Relaxed structures from a DFT study of a vacancy of Zn in ZnO (P63mc)

They can include metastable forms and reference structures, such as a clean host or a free molecule. Learned potentials proposed many of the starting structures, and made any amorphous part.

A periodic cell (O150Zn149, charge -2), relaxed in r2SCAN:
299
Lattice="16.1778 0 0 -8.0889 14.0103 0 0 0 15.6339" pbc="T T T"
Zn -1.622 4.669 0.003
Zn 1.617 4.669 0.002
Zn 4.852 4.669 0.002
Zn 8.09 4.669 0.003
Zn -0.002 7.473 0.002
Zn 3.234 7.472 0.008
Zn 6.471 7.473 0.002
Zn 1.615 10.275 0.002
Zn 4.853 10.275 0.002
Zn 3.234 13.08 0.003
O -0.014 1.884 1.97
O 3.234 1.882 1.97
O 6.483 1.884 1.97
O 9.709 1.871 1.976
O 12.937 1.871 1.976
O -1.622 4.669 1.983
O 1.615 4.676 1.983
O 4.853 4.676 1.983
O 8.09 4.669 1.983
O 11.323 4.666 1.976
O -3.23 7.453 1.97
O 0.003 7.469 1.983
O 3.234 7.472 1.988
O 6.465 7.469 1.983
O 9.698 7.453 1.97
O -4.855 10.214 1.974
O -1.607 10.267 1.97
O 1.622 10.272 1.983
O 4.846 10.272 1.983
O 8.075 10.268 1.97
O -6.525 13.107 1.974
O -3.185 13.107 1.974
O 0.019 13.08 1.97
O 3.234 13.08 1.983
O 6.45 13.08 1.97
Zn -4.855 12.142 2.399
Zn 1.612 0.94 2.579
Zn 4.856 0.94 2.579
Zn 8.086 0.934 2.594
Zn 11.323 0.936 2.606
Zn 14.56 0.934 2.594
Zn -0.002 3.739 2.606
Zn 3.234 3.738 2.602
Zn 6.47 3.739 2.606
Zn 9.707 3.735 2.606
Zn 12.939 3.735 2.606
Zn -1.617 6.536 2.606
Zn 1.617 6.539 2.614
Zn 4.852 6.539 2.614
Zn 8.086 6.536 2.606
Zn 11.323 6.54 2.594
Zn -3.234 9.334 2.579
Zn 0 9.34 2.602
Zn 3.234 9.34 2.614
Zn 6.468 9.34 2.602
Zn 9.702 9.334 2.579
Zn -1.612 12.143 2.579
Zn 1.619 12.142 2.606
Zn 4.849 12.142 2.606
Zn 8.08 12.143 2.579
O -4.855 12.142 4.462
O 1.613 0.948 4.564
O 4.855 0.948 4.564
O 8.092 0.937 4.575
O 11.323 0.935 4.587
O 14.554 0.937 4.575
O -0.003 3.74 4.585
O 3.234 3.746 4.58
O 6.471 3.74 4.585
O 9.706 3.736 4.587
O 12.94 3.736 4.587
O -1.616 6.535 4.585
O 1.617 6.539 4.592
O 4.851 6.539 4.592
O 8.085 6.535 4.585
O 11.323 6.533 4.575
O -3.226 9.33 4.564
O 0.007 9.335 4.58
O 3.234 9.339 4.592
O 6.461 9.335 4.58
O 9.695 9.33 4.564
O -1.605 12.138 4.564
O 1.621 12.142 4.585
O 4.847 12.142 4.585
O 8.073 12.138 4.564
Zn -4.855 10.297 5.13
Zn -6.453 13.065 5.13
Zn -3.256 13.065 5.13
Zn -0.001 1.865 5.203
Zn 3.234 1.867 5.19
Zn 6.469 1.865 5.203
Zn 9.703 1.867 5.216
Zn 12.943 1.867 5.216
Zn -1.62 4.67 5.218
Zn 1.616 4.668 5.217
Zn 4.853 4.668 5.217
Zn 8.088 4.67 5.218
Zn 11.323 4.672 5.216
Zn -3.24 7.474 5.203
Zn -0.004 7.473 5.217
Zn 3.234 7.472 5.221
Zn 6.472 7.473 5.217
Zn 9.708 7.474 5.203
Zn -1.62 10.275 5.19
Zn 1.615 10.276 5.217
Zn 4.854 10.276 5.217
Zn 8.088 10.275 5.19
Zn -0.005 13.078 5.203
Zn 3.234 13.078 5.218
Zn 6.473 13.078 5.203
O -4.855 10.275 7.114
O -6.472 13.076 7.114
O -3.238 13.076 7.114
O -0.006 1.869 7.177
O 3.234 1.872 7.162
O 6.474 1.869 7.177
O 9.705 1.868 7.193
O 12.941 1.868 7.193
O -1.619 4.67 7.194
O 1.616 4.67 7.193
O 4.852 4.67 7.193
O 8.087 4.67 7.194
O 11.323 4.671 7.193
O -3.239 7.469 7.177
O -0.002 7.472 7.193
O 3.234 7.472 7.198
O 6.47 7.472 7.193
O 9.707 7.469 7.177
O -1.616 10.272 7.163
O 1.616 10.275 7.193
O 4.852 10.275 7.193
O 8.084 10.272 7.162
O 0.001 13.08 7.177
O 3.234 13.076 7.194
O 6.467 13.08 7.177
Zn 1.621 0.916 7.789
Zn 4.847 0.916 7.789
Zn 8.081 0.93 7.825
Zn 11.323 0.934 7.826
Zn 14.565 0.93 7.825
Zn -0.001 3.728 7.824
Zn 3.234 3.724 7.82
Zn 6.469 3.728 7.824
Zn 9.705 3.736 7.826
Zn 12.941 3.736 7.826
Zn -1.626 6.543 7.824
Zn 1.613 6.536 7.825
Zn 4.855 6.537 7.825
Zn 8.095 6.543 7.824
Zn 11.323 6.546 7.825
Zn -0.012 9.346 7.82
Zn 3.234 9.344 7.825
Zn 6.48 9.346 7.82
Zn -3.25 9.353 7.789
Zn 9.718 9.353 7.789
Zn -4.855 12.142 7.761
Zn -1.637 12.147 7.789
Zn 1.609 12.146 7.824
Zn 4.86 12.146 7.824
Zn 8.105 12.147 7.789
O 1.624 0.935 9.749
O 4.845 0.935 9.749
O -3.232 9.346 9.749
O 9.701 9.346 9.749
O -4.855 12.142 9.713
O -1.622 12.136 9.749
O 8.09 12.136 9.749
O 8.082 0.931 9.797
O 11.323 0.937 9.801
O 14.564 0.931 9.797
O -0.002 3.731 9.797
O 3.234 3.738 9.793
O 6.471 3.731 9.797
O 9.707 3.735 9.801
O 12.939 3.735 9.801
O -1.624 6.54 9.797
O 1.615 6.538 9.8
O 4.853 6.538 9.8
O 8.093 6.54 9.797
O 11.323 6.544 9.797
O 0 9.34 9.793
O 3.234 9.342 9.8
O 6.468 9.34 9.793
O 1.613 12.146 9.797
O 4.856 12.146 9.797
Zn 0.026 1.845 10.434
Zn 3.234 1.847 10.414
Zn 6.443 1.845 10.434
Zn 9.696 1.863 10.432
Zn 12.95 1.863 10.432
Zn -1.617 4.672 10.428
Zn 1.616 4.663 10.427
Zn 4.853 4.663 10.427
Zn 8.085 4.672 10.428
Zn 11.323 4.681 10.432
Zn -3.243 7.507 10.434
Zn -0.008 7.475 10.427
Zn 3.234 7.472 10.426
Zn 6.477 7.475 10.427
Zn 9.712 7.507 10.434
Zn -1.637 10.285 10.414
Zn 1.61 10.279 10.427
Zn 4.858 10.279 10.427
Zn 8.106 10.285 10.414
Zn -0.035 13.065 10.434
Zn 3.234 13.074 10.428
Zn 6.503 13.065 10.434
Zn -4.855 10.318 10.455
Zn -6.435 13.055 10.455
Zn -3.274 13.055 10.455
O -4.855 10.078 12.324
O -6.643 13.175 12.324
O -3.066 13.175 12.324
O -0.01 1.903 12.401
O 3.234 1.896 12.388
O 6.478 1.903 12.401
O 9.703 1.867 12.408
O 12.943 1.867 12.408
O -1.618 4.671 12.403
O 1.619 4.681 12.404
O 4.849 4.681 12.404
O 8.086 4.671 12.403
O 11.323 4.673 12.408
O -3.211 7.448 12.401
O 9.68 7.448 12.401
O 0.01 7.469 12.404
O 3.234 7.472 12.404
O 6.459 7.469 12.403
O -1.595 10.26 12.388
O 1.625 10.267 12.403
O 4.844 10.267 12.403
O 8.063 10.26 12.388
O 0.033 13.067 12.401
O 3.234 13.075 12.403
O 6.436 13.067 12.401
Zn 1.639 0.902 13.01
Zn 4.83 0.902 13.01
Zn 8.062 0.919 13.009
Zn 11.323 0.932 13.024
Zn 14.584 0.919 13.009
Zn 0.002 3.742 13.031
Zn 3.234 3.736 13.029
Zn 6.467 3.742 13.031
Zn 9.704 3.737 13.024
Zn 12.943 3.737 13.024
Zn -1.612 6.538 13.031
Zn 1.619 6.54 13.035
Zn 4.849 6.54 13.035
Zn 8.081 6.538 13.031
Zn 11.323 6.568 13.009
Zn -0.002 9.341 13.029
Zn 3.234 9.337 13.035
Zn 6.47 9.341 13.029
Zn -3.254 9.375 13.01
Zn 9.722 9.375 13.01
Zn -1.658 12.139 13.01
Zn 1.62 12.137 13.031
Zn 4.848 12.137 13.031
Zn 8.126 12.139 13.01
O 8.093 0.937 14.999
O 11.323 0.935 15.007
O 14.553 0.937 14.999
O 1.608 0.962 15
O 4.861 0.962 15
O -0.003 3.748 15.013
O 3.234 3.746 15.011
O 6.471 3.748 15.013
O 9.706 3.736 15.007
O 12.941 3.736 15.007
O -1.61 6.531 15.013
O 1.62 6.54 15.015
O 4.849 6.54 15.015
O 8.078 6.531 15.013
O 11.323 6.532 14.999
O -3.217 9.319 15
O 0.007 9.336 15.011
O 3.234 9.337 15.015
O 6.461 9.336 15.011
O 9.686 9.319 15
O -1.591 12.136 15
O 1.628 12.138 15.013
O 4.841 12.138 15.013
O 8.059 12.136 15
O -4.855 12.142 15.37
Zn -0.004 1.87 15.62
Zn 3.234 1.859 15.618
Zn 6.473 1.87 15.62
Zn 9.704 1.867 15.626
Zn 12.943 1.867 15.626
Zn 11.323 4.672 15.626
Zn -3.237 7.469 15.62
Zn 9.705 7.469 15.62
Zn -4.855 10.271 15.562
Zn -1.627 10.279 15.618
Zn 8.095 10.279 15.618
Zn -6.475 13.078 15.562
Zn -3.234 13.078 15.562
Zn 0.002 13.078 15.62
Zn 6.467 13.078 15.62

A periodic cell (O150Zn149, net moment 2 μB), relaxed in HSEsol:
299
Lattice="16.0773 0 0 -8.0386 13.9233 0 0 0 15.5023" pbc="T T T"
Zn -0.001 1.866 0.001
Zn 6.429 1.857 0.028
Zn 9.645 1.859 0.002
Zn 8.048 4.65 0.017
Zn 11.256 4.643 -0.001
Zn 3.207 7.421 0.001
Zn 6.437 7.43 0.01
Zn 9.65 7.427 0.001
Zn -4.823 10.206 0.001
Zn -1.609 10.207 -0.001
Zn 8.038 10.21 0.001
Zn -6.432 12.988 0.01
Zn -3.219 12.982 0.017
Zn -0.003 12.995 0.002
O 1.596 4.648 1.947
O -0.004 1.849 1.964
O 3.217 1.827 1.983
O 6.434 1.854 1.984
O 9.645 1.857 1.966
O 12.858 1.855 1.96
O -1.616 4.642 1.953
O 8.047 4.643 1.976
O 11.252 4.642 1.963
O 4.849 4.654 1.983
O -3.219 7.427 1.957
O -0.005 7.432 1.953
O 3.219 7.432 1.964
O 6.438 7.433 1.97
O 9.647 7.427 1.965
O -4.824 10.209 1.965
O -1.61 10.211 1.963
O 1.607 10.214 1.96
O 4.824 10.213 1.962
O 8.039 10.21 1.964
O -6.434 12.985 1.97
O -3.213 12.986 1.976
O -0.001 12.995 1.966
O 3.214 12.996 1.963
O 6.429 12.993 1.962
Zn 3.215 3.713 2.515
Zn 1.604 0.924 2.582
Zn 4.822 0.922 2.593
Zn 8.043 0.925 2.591
Zn 11.254 0.928 2.582
Zn 14.466 0.927 2.578
Zn 0.003 3.718 2.556
Zn 6.435 3.716 2.593
Zn 9.652 3.712 2.589
Zn 12.863 3.713 2.575
Zn -1.607 6.497 2.567
Zn 1.605 6.492 2.556
Zn 4.825 6.502 2.582
Zn 8.041 6.5 2.589
Zn 11.256 6.498 2.581
Zn -3.215 9.28 2.581
Zn 0 9.281 2.575
Zn 3.214 9.285 2.578
Zn 6.43 9.287 2.586
Zn 9.646 9.282 2.584
Zn -4.825 12.063 2.589
Zn -1.604 12.062 2.589
Zn 1.608 12.067 2.582
Zn 4.821 12.068 2.581
Zn 8.033 12.065 2.586
O 11.252 0.928 4.548
O 14.463 0.925 4.543
O -0.008 3.711 4.528
O 3.218 3.711 4.514
O 12.858 3.712 4.541
O -1.611 6.499 4.534
O 1.606 6.505 4.528
O 11.254 6.498 4.547
O -3.217 9.282 4.547
O -0.001 9.285 4.541
O 3.215 9.289 4.543
O 1.607 12.068 4.548
O 4.821 12.068 4.547
O 1.602 0.922 4.551
O 4.828 0.922 4.561
O 8.042 0.926 4.555
O 6.438 3.711 4.561
O 9.648 3.713 4.554
O 4.825 6.505 4.551
O 8.041 6.5 4.554
O 6.43 9.286 4.551
O 9.645 9.282 4.55
O -4.824 12.063 4.554
O -1.607 12.065 4.554
O 8.035 12.065 4.551
Zn -0.006 1.859 5.148
Zn 3.212 1.862 5.14
Zn -1.608 4.643 5.149
Zn 1.608 4.641 5.118
Zn 4.816 4.641 5.14
Zn -0.002 7.425 5.149
Zn 3.209 7.429 5.148
Zn 6.434 1.854 5.166
Zn 9.649 1.857 5.169
Zn 12.86 1.858 5.162
Zn 8.043 4.644 5.169
Zn 11.258 4.643 5.166
Zn -3.213 7.424 5.162
Zn 6.432 7.429 5.165
Zn 9.65 7.427 5.168
Zn -4.823 10.207 5.168
Zn -1.608 10.206 5.166
Zn 1.605 10.21 5.162
Zn 4.821 10.212 5.165
Zn 8.038 10.21 5.169
Zn -6.434 12.992 5.165
Zn -3.216 12.989 5.169
Zn 0 12.992 5.169
Zn 3.214 12.995 5.165
Zn 6.428 12.996 5.165
O -0.007 1.855 7.115
O 3.212 1.854 7.118
O 6.432 1.855 7.135
O 9.646 1.858 7.136
O 12.859 1.858 7.128
O -1.613 4.645 7.113
O 1.6 4.645 7.088
O 4.823 4.645 7.118
O 8.041 4.644 7.137
O 11.254 4.642 7.131
O -3.215 7.425 7.128
O -0.006 7.428 7.113
O 3.213 7.432 7.115
O 6.434 7.43 7.133
O 9.648 7.426 7.134
O -4.823 10.209 7.134
O -1.609 10.209 7.131
O 1.604 10.212 7.128
O 4.821 10.212 7.131
O 8.038 10.21 7.135
O -6.433 12.99 7.133
O -3.217 12.991 7.137
O -0.002 12.995 7.136
O 3.213 12.996 7.131
O 6.428 12.995 7.131
Zn 1.596 0.928 7.724
Zn 4.821 0.927 7.729
Zn 8.041 0.926 7.749
Zn 11.255 0.929 7.748
Zn 14.467 0.931 7.744
Zn -0.002 3.717 7.723
Zn 3.2 3.721 7.692
Zn 6.43 3.715 7.729
Zn 9.65 3.714 7.749
Zn 12.867 3.716 7.746
Zn -1.605 6.496 7.745
Zn 1.603 6.496 7.723
Zn 4.817 6.507 7.724
Zn 8.04 6.501 7.749
Zn 11.258 6.498 7.748
Zn -3.214 9.279 7.748
Zn 0 9.276 7.746
Zn 3.211 9.283 7.744
Zn 6.428 9.286 7.749
Zn -4.826 12.064 7.749
Zn -1.607 12.062 7.749
Zn 1.608 12.065 7.748
Zn 4.82 12.068 7.749
Zn 8.033 12.067 7.749
Zn 9.646 9.282 7.75
O 1.601 0.931 9.699
O 4.818 0.934 9.707
O 8.036 0.93 9.717
O 11.251 0.929 9.714
O 14.465 0.927 9.709
O -0.002 3.706 9.677
O 3.209 3.716 9.668
O 6.423 3.714 9.707
O 9.644 3.715 9.717
O 12.864 3.715 9.71
O -1.603 6.494 9.709
O 1.612 6.502 9.677
O 4.817 6.502 9.699
O 8.034 6.499 9.718
O 11.254 6.499 9.714
O -3.217 9.281 9.714
O -0.001 9.279 9.71
O 3.214 9.286 9.709
O 6.427 9.284 9.716
O 9.645 9.283 9.716
O -4.827 12.069 9.718
O -1.611 12.068 9.717
O 1.605 12.068 9.714
O 4.82 12.068 9.715
O 8.035 12.069 9.716
Zn 3.203 1.883 10.244
Zn 4.794 4.638 10.244
Zn -0.01 1.869 10.323
Zn 6.431 1.856 10.321
Zn 9.647 1.858 10.331
Zn 12.86 1.861 10.328
Zn -1.592 4.636 10.335
Zn 8.037 4.642 10.323
Zn 11.26 4.642 10.329
Zn -3.207 7.421 10.33
Zn 0.012 7.415 10.335
Zn 3.199 7.427 10.323
Zn 6.424 7.428 10.325
Zn 9.648 7.425 10.331
Zn -4.822 10.208 10.331
Zn -1.606 10.204 10.329
Zn 1.603 10.209 10.328
Zn 4.817 10.212 10.332
Zn 8.037 10.211 10.329
Zn -6.437 12.999 10.325
Zn -3.217 12.996 10.323
Zn -0.001 12.993 10.331
Zn 3.213 12.996 10.332
Zn 6.426 12.999 10.332
Zn 1.599 4.646 10.352
O 3.216 1.613 12.204
O 1.522 4.69 12.234
O 5.034 4.761 12.204
O -0.016 1.853 12.288
O 6.433 1.855 12.294
O 9.64 1.862 12.297
O 12.85 1.857 12.293
O -1.621 4.632 12.294
O 8.033 4.643 12.295
O 11.248 4.643 12.294
O -3.212 7.424 12.295
O 0.001 7.441 12.294
O 3.21 7.441 12.288
O 6.428 7.426 12.296
O 9.645 7.425 12.297
O -4.823 10.212 12.297
O -1.613 10.215 12.294
O 1.601 10.22 12.293
O 4.82 10.212 12.298
O 8.04 10.21 12.296
O -6.433 12.997 12.296
O -3.22 12.999 12.295
O -0.008 12.997 12.297
O 3.21 12.998 12.297
O 6.428 12.996 12.298
Zn 8.051 0.921 12.923
Zn 11.25 0.929 12.918
Zn 14.453 0.934 12.917
Zn 0.043 3.729 12.909
Zn 9.655 3.715 12.92
Zn 12.862 3.715 12.915
Zn -1.591 6.488 12.902
Zn 1.615 6.452 12.909
Zn 8.041 6.505 12.921
Zn 11.26 6.499 12.914
Zn -3.214 9.276 12.914
Zn -0.002 9.28 12.915
Zn 3.202 9.293 12.917
Zn 6.429 9.292 12.917
Zn 9.648 9.281 12.917
Zn -4.828 12.061 12.921
Zn -1.606 12.058 12.92
Zn 1.604 12.07 12.918
Zn 4.818 12.069 12.916
Zn 8.029 12.063 12.917
Zn 1.528 0.91 12.953
Zn 4.888 0.898 12.967
Zn 6.489 3.671 12.967
Zn 4.798 6.575 12.953
O 1.604 0.915 14.888
O 4.834 0.913 14.897
O 8.033 0.931 14.885
O 11.249 0.929 14.881
O 14.468 0.927 14.88
O -0.008 3.708 14.877
O 6.449 3.711 14.897
O 9.645 3.715 14.881
O 12.856 3.712 14.88
O -1.611 6.499 14.871
O 1.608 6.507 14.877
O 4.832 6.507 14.888
O 8.04 6.499 14.882
O 11.252 6.498 14.879
O -3.218 9.283 14.879
O -0.002 9.288 14.88
O 3.216 9.284 14.88
O 6.432 9.283 14.879
O 9.645 9.283 14.88
O -4.824 12.064 14.882
O -1.61 12.067 14.881
O 1.604 12.07 14.881
O 4.821 12.068 14.881
O 8.038 12.065 14.879
O 3.244 3.696 15.024
Zn 1.648 4.618 15.431
Zn 3.215 1.877 15.494
Zn 12.861 1.858 15.498
Zn -1.602 4.641 15.486
Zn 4.805 4.631 15.494
Zn -3.212 7.424 15.494
Zn 0.003 7.421 15.486
Zn 1.606 10.21 15.498
Zn 4.822 10.21 15.5
Zn 3.214 12.996 15.501
Zn 6.43 12.996 15.5

A periodic cell (O150Zn149, charge -1, net moment 1 μB), relaxed in HSEsol:
299
Lattice="16.0773 0 0 -8.0386 13.9233 0 0 0 15.5023" pbc="T T T"
Zn 3.205 1.851 0.005
Zn 6.437 1.861 0.013
Zn 9.647 1.858 0.002
Zn -1.613 4.639 -0.001
Zn 1.606 4.641 0
Zn 4.822 4.64 0.001
Zn 8.038 4.641 0
Zn -0.002 7.426 0
Zn 3.215 7.427 0.002
Zn -1.619 10.205 0.005
Zn 1.606 10.211 0.001
Zn 0.006 13 0.013
Zn 3.214 12.996 0
O -0.011 1.868 1.958
O 3.218 1.866 1.969
O 6.439 1.867 1.974
O 9.645 1.857 1.967
O 12.855 1.858 1.959
O -1.612 4.64 1.966
O 1.607 4.645 1.966
O 4.824 4.644 1.967
O 8.037 4.638 1.966
O 11.251 4.636 1.959
O -3.212 7.412 1.958
O 0.002 7.425 1.966
O 3.214 7.426 1.968
O 6.425 7.422 1.962
O 9.64 7.411 1.952
O -4.822 10.172 1.96
O -1.599 10.21 1.969
O 1.609 10.211 1.967
O 4.816 10.209 1.962
O 8.028 10.205 1.951
O -6.464 13.016 1.96
O -3.174 13.02 1.993
O 0.012 12.998 1.974
O 3.211 12.997 1.966
O 6.414 12.998 1.952
Zn -4.827 12.066 2.451
Zn 1.6 0.929 2.562
Zn 4.825 0.937 2.589
Zn 8.039 0.929 2.591
Zn 11.254 0.929 2.583
Zn 14.468 0.927 2.569
Zn -0.003 3.715 2.58
Zn 3.214 3.717 2.584
Zn 6.43 3.719 2.591
Zn 9.646 3.714 2.583
Zn 12.858 3.712 2.58
Zn -1.608 6.496 2.58
Zn 1.607 6.498 2.586
Zn 4.822 6.499 2.585
Zn 8.036 6.498 2.576
Zn 11.251 6.498 2.569
Zn -3.219 9.277 2.562
Zn 0.002 9.28 2.584
Zn 3.215 9.282 2.585
Zn 6.429 9.282 2.571
Zn 9.644 9.278 2.551
Zn -1.6 12.065 2.589
Zn 1.612 12.065 2.591
Zn 4.821 12.066 2.576
Zn 8.033 12.068 2.551
O 1.604 0.94 4.534
O 14.463 0.93 4.536
O -0.003 3.717 4.546
O 3.214 3.721 4.549
O 12.859 3.712 4.547
O -1.606 6.495 4.546
O 8.034 6.494 4.543
O 11.252 6.493 4.536
O -3.208 9.274 4.534
O 0.006 9.279 4.549
O 6.421 9.278 4.537
O 9.636 9.274 4.524
O -4.822 12.068 4.473
O 4.817 12.066 4.543
O 8.026 12.064 4.524
O 4.825 0.939 4.557
O 8.04 0.93 4.557
O 11.252 0.928 4.55
O 6.431 3.716 4.556
O 9.645 3.712 4.55
O 1.608 6.498 4.551
O 4.821 6.498 4.551
O 3.213 9.281 4.551
O -1.598 12.065 4.557
O 1.609 12.066 4.556
Zn -4.827 10.22 5.101
Zn 8.037 10.21 5.139
Zn -6.425 12.988 5.101
Zn -3.232 12.987 5.124
Zn -0.005 1.855 5.154
Zn 3.209 1.859 5.155
Zn 6.431 1.858 5.172
Zn 9.648 1.858 5.172
Zn 12.863 1.856 5.166
Zn -1.611 4.64 5.166
Zn 1.604 4.641 5.168
Zn 4.821 4.643 5.171
Zn 8.04 4.644 5.171
Zn 11.254 4.644 5.166
Zn -3.22 7.424 5.154
Zn -0.003 7.424 5.168
Zn 3.215 7.426 5.17
Zn 6.431 7.427 5.164
Zn 9.646 7.427 5.152
Zn -1.61 10.205 5.155
Zn 1.607 10.209 5.171
Zn 4.824 10.211 5.164
Zn 0.001 12.996 5.172
Zn 3.218 12.996 5.171
Zn 6.431 12.995 5.152
O -0.007 1.858 7.116
O 3.213 1.861 7.119
O 6.432 1.859 7.139
O 9.647 1.857 7.138
O 12.861 1.857 7.131
O -1.61 4.641 7.13
O 1.604 4.641 7.132
O 4.821 4.642 7.136
O 8.038 4.642 7.136
O 11.253 4.642 7.131
O -3.219 7.42 7.116
O -0.002 7.424 7.132
O 3.214 7.426 7.135
O 6.43 7.426 7.129
O 9.646 7.421 7.114
O -4.827 10.207 7.071
O -1.605 10.208 7.119
O 1.607 10.21 7.136
O 4.822 10.211 7.129
O 8.033 10.208 7.1
O -6.437 12.995 7.071
O -3.218 12.994 7.102
O 0.002 12.997 7.139
O 3.215 12.995 7.136
O 6.425 12.998 7.114
Zn 1.602 0.916 7.722
Zn 4.815 0.924 7.727
Zn -3.23 9.285 7.722
Zn 6.437 9.287 7.746
Zn 9.648 9.288 7.72
Zn -4.841 12.058 7.694
Zn -1.616 12.063 7.727
Zn 8.044 12.067 7.72
Zn 8.039 0.929 7.755
Zn 11.257 0.929 7.754
Zn 14.472 0.924 7.751
Zn -0.003 3.706 7.75
Zn 3.211 3.71 7.75
Zn 6.43 3.716 7.754
Zn 9.647 3.717 7.754
Zn 12.861 3.713 7.752
Zn -1.616 6.499 7.75
Zn 1.604 6.497 7.752
Zn 4.824 6.5 7.753
Zn 8.043 6.505 7.751
Zn 11.251 6.503 7.751
Zn -0.005 9.281 7.75
Zn 3.218 9.283 7.753
Zn 1.609 12.065 7.754
Zn 4.831 12.068 7.751
O -4.832 12.063 9.65
O 1.61 0.931 9.672
O 4.817 0.924 9.7
O 8.035 0.927 9.722
O 11.253 0.929 9.718
O 14.472 0.924 9.712
O -0.003 3.709 9.712
O 3.214 3.714 9.714
O 6.429 3.712 9.72
O 9.646 3.713 9.718
O 12.858 3.712 9.716
O -1.613 6.498 9.712
O 1.606 6.498 9.715
O 4.823 6.498 9.717
O 8.04 6.5 9.713
O 11.25 6.503 9.712
O -3.213 9.284 9.672
O 0 9.282 9.714
O 3.214 9.283 9.717
O 6.428 9.281 9.708
O 9.636 9.285 9.67
O -1.616 12.065 9.7
O 1.605 12.067 9.72
O 4.825 12.068 9.713
O 8.035 12.058 9.67
Zn -3.26 12.97 10.245
Zn 0.015 1.84 10.339
Zn 3.196 1.848 10.322
Zn 6.42 1.853 10.325
Zn 9.647 1.858 10.336
Zn 12.871 1.853 10.336
Zn -1.609 4.641 10.333
Zn 1.601 4.637 10.331
Zn 4.819 4.642 10.336
Zn 8.04 4.649 10.334
Zn 11.255 4.652 10.336
Zn -3.223 7.448 10.339
Zn -0.007 7.423 10.331
Zn 3.214 7.426 10.334
Zn 6.435 7.431 10.334
Zn 9.649 7.453 10.341
Zn -1.625 10.2 10.322
Zn 1.605 10.208 10.336
Zn 4.829 10.213 10.334
Zn 8.048 10.217 10.326
Zn -0.009 12.989 10.325
Zn 3.222 12.994 10.334
Zn 6.455 12.985 10.341
Zn -4.834 10.224 10.358
Zn -6.425 12.981 10.358
O -4.807 10.05 12.226
O -6.563 13.09 12.226
O -2.997 13.122 12.198
O -0.014 1.889 12.295
O 3.209 1.877 12.288
O 6.424 1.852 12.297
O 9.641 1.854 12.302
O 12.86 1.855 12.3
O -1.611 4.64 12.296
O 4.82 4.64 12.301
O 8.032 4.632 12.298
O 11.251 4.642 12.3
O 1.604 4.65 12.296
O -3.195 7.399 12.295
O 0.006 7.419 12.296
O 3.214 7.426 12.299
O 6.421 7.422 12.298
O 9.625 7.41 12.297
O -1.594 10.195 12.288
O 1.604 10.209 12.301
O 4.814 10.205 12.298
O 8.023 10.202 12.286
O -0.009 12.993 12.297
O 3.204 12.995 12.298
O 6.406 12.986 12.297
Zn 1.601 0.903 12.912
Zn 8.037 0.928 12.92
Zn 11.258 0.928 12.915
Zn 14.486 0.915 12.901
Zn -0.004 3.72 12.92
Zn 3.202 3.723 12.921
Zn 6.428 3.718 12.919
Zn 9.647 3.717 12.915
Zn 12.861 3.713 12.912
Zn -1.605 6.492 12.92
Zn 1.609 6.499 12.921
Zn 4.82 6.498 12.919
Zn 8.034 6.499 12.915
Zn 11.25 6.52 12.901
Zn -3.241 9.291 12.912
Zn 0.002 9.267 12.921
Zn 3.214 9.281 12.919
Zn 6.435 9.286 12.913
Zn 9.674 9.326 12.899
Zn 1.61 12.063 12.919
Zn 4.822 12.063 12.915
Zn 8.09 12.07 12.899
Zn 4.79 1.003 12.953
Zn -1.56 12.002 12.953
O 4.832 0.946 14.888
O 8.039 0.929 14.884
O 11.249 0.928 14.882
O 14.462 0.931 14.874
O 1.6 0.954 14.883
O -0.002 3.723 14.887
O 3.216 3.715 14.886
O 6.43 3.712 14.882
O 9.642 3.71 14.882
O 12.858 3.712 14.88
O -1.601 6.492 14.887
O 1.609 6.499 14.886
O 4.819 6.496 14.885
O 8.03 6.489 14.882
O 11.252 6.491 14.874
O -3.198 9.264 14.883
O 0.002 9.283 14.886
O 3.211 9.281 14.885
O 6.423 9.279 14.881
O 9.635 9.268 14.875
O -1.588 12.067 14.888
O 1.606 12.067 14.882
O 4.81 12.065 14.882
O 8.02 12.065 14.875
O -4.804 12.079 15.143
Zn -4.823 10.228 15.437
Zn -6.416 12.988 15.437
Zn -0.006 1.857 15.491
Zn 12.861 1.855 15.493
Zn 11.252 4.643 15.493
Zn -3.219 7.421 15.491
Zn 6.431 7.428 15.497
Zn 9.645 7.428 15.483
Zn 4.824 10.211 15.497
Zn 8.046 10.216 15.48
Zn -3.217 12.995 15.499
Zn 6.431 12.994 15.483
